Relaxed structures: I-42d CuGaSe2(110) on F-43m BeTe(110)

1 cell of CuGaSe2(110) on 2 of BeTe(110), with [1-11] along [1-1-2]; the film is strained by +2.3% and +0.9% in the plane and −1.2% along its normal. The learned potential PET-MAD placed the film on the substrate, for up to three pairs of terminations. DFT then relaxed up to 6 Å on each side of the interface, with the rest of the substrate held and the rest of the film rigid, and the same atoms of each slab alone.

The interface (20 Be, 12 Cu, 12 Ga, 24 Se and 20 Te atoms), relaxed in r2SCAN+rVV10:
88
Lattice="3.9915 5.6448 0 -3.9915 5.6448 0 0 0 56" pbc="T T F"
Te 0.005 1.301 7.099
Te 0.005 6.946 7.099
Be -1.991 8.058 7.74
Be 2.001 8.058 7.74
Be 0.002 0.013 9.181
Be 0.002 5.658 9.181
Te -1.993 4.237 9.263
Te 1.998 4.237 9.263
Te 0.002 1.399 11.228
Te 0.002 7.044 11.228
Be -1.994 8.457 11.254
Be 1.998 8.457 11.254
Be 0 0 13.224
Te -1.996 4.234 13.224
Te 1.996 4.234 13.224
Be 0 5.645 13.224
Te 0 1.411 15.22
Be -1.996 2.822 15.22
Be 1.996 2.822 15.22
Te 0 7.056 15.22
Be 0 0 17.216
Te -1.996 4.234 17.216
Te 1.996 4.234 17.216
Be 0 5.645 17.216
Te 0 1.411 19.212
Be -1.996 2.822 19.212
Be 1.996 2.822 19.212
Te 0 7.056 19.212
Te -1.997 4.241 21.194
Te 1.996 4.238 21.187
Be 0.005 5.647 21.211
Be 3.985 5.649 21.206
Te 0.005 1.415 23.2
Be 1.99 2.843 23.179
Te -0.007 7.062 23.216
Be 1.999 8.451 23.157
Te -2.004 4.27 25.128
Te 2 4.208 25.16
Be 0.065 5.635 25.222
Be 3.916 5.668 25.225
Se 0.034 1.177 27.103
Se -0.013 6.888 27.103
Cu -2.033 8.253 27.136
Ga 2.09 8.227 27.151
Cu 0.008 11.062 29.044
Se -2.015 4.013 29.109
Se 2.029 4.023 29.077
Ga 0.007 5.381 29.071
Se 0 1.193 30.998
Se 0.019 6.837 31.022
Ga -1.992 8.236 31.032
Cu 2.009 8.212 31.032
Se -1.973 4.02 32.952
Se 1.995 4.023 32.992
Cu 0.009 5.408 32.977
Ga 0.012 11.067 32.972
Se 0.023 1.196 34.947
Se 0 6.847 34.908
Cu -1.988 8.227 34.925
Ga 2.009 8.245 34.928
Se -1.996 4.023 36.9
Se 2.019 4.02 36.86
Ga 0.012 5.422 36.88
Cu 0.009 11.052 36.885
Se 0 1.202 38.816
Ga -1.982 8.245 38.836
Cu 2.004 8.227 38.833
Se 0.023 6.841 38.855
Se -1.973 4.02 40.768
Se 1.995 4.023 40.808
Cu 0.009 5.408 40.793
Ga 0.012 11.067 40.788
Se 0 6.847 42.724
Cu -1.988 8.227 42.741
Ga 2.009 8.245 42.744
Se 0.023 1.196 42.763
Se -1.983 4.044 44.715
Se 2.015 4.006 44.667
Ga 0.035 5.436 44.7
Cu -0.001 11.055 44.734
Se -0.082 1.255 46.641
Se 0.053 6.895 46.64
Ga -2.014 8.192 46.639
Cu 1.961 8.487 46.813
Cu -0.067 4.991 48.018
Ga 0.134 10.595 48.018
Se 2.018 3.942 48.596
Se -1.967 3.973 48.914

The strained slab of I-42d CuGaSe2(110) alone (12 Cu, 12 Ga and 24 Se atoms), relaxed in r2SCAN+rVV10:
48
Lattice="3.9915 5.6448 0 -3.9915 5.6448 0 0 0 35.84" pbc="T T F"
Se 0.026 1.154 6.866
Se 0.021 6.775 7.183
Cu -2.066 7.823 7.756
Ga 2.129 7.787 7.758
Cu 3.959 5.675 8.97
Se -2.08 4.087 9.137
Se 2.048 4.081 9.136
Ga -0.02 5.38 9.139
Cu 1.994 8.238 11.045
Se 0.012 1.232 11.065
Se 0.02 6.836 11.11
Ga -1.958 8.267 11.076
Se -1.97 4.026 13.012
Cu 0.013 5.414 13.037
Ga 0.015 11.073 13.032
Se 1.998 4.029 13.052
Se 0.026 1.202 15.007
Se 0.003 6.853 14.968
Cu -1.984 8.234 14.985
Ga 2.012 8.251 14.988
Se 2.022 4.026 16.92
Ga 0.015 5.428 16.94
Cu 0.013 11.059 16.945
Se -1.993 4.029 16.96
Se 0.003 1.208 18.876
Se 0.026 6.847 18.915
Cu 2.007 8.234 18.893
Ga -1.979 8.251 18.896
Se -1.97 4.026 20.828
Ga 0.015 11.073 20.848
Se 1.998 4.029 20.868
Cu 0.013 5.414 20.853
Se 0.026 1.202 22.823
Se 0.003 6.853 22.784
Cu -1.984 8.234 22.801
Ga 2.012 8.251 22.804
Se 2.019 4.012 24.727
Se -1.98 4.051 24.775
Ga 0.038 5.442 24.76
Cu 0.002 11.061 24.794
Se -0.079 1.262 26.701
Se 0.056 6.901 26.7
Ga -2.011 8.198 26.699
Cu 1.964 8.493 26.873
Cu -0.064 4.997 28.078
Ga 0.137 10.602 28.078
Se 2.021 3.948 28.656
Se -1.964 3.979 28.974
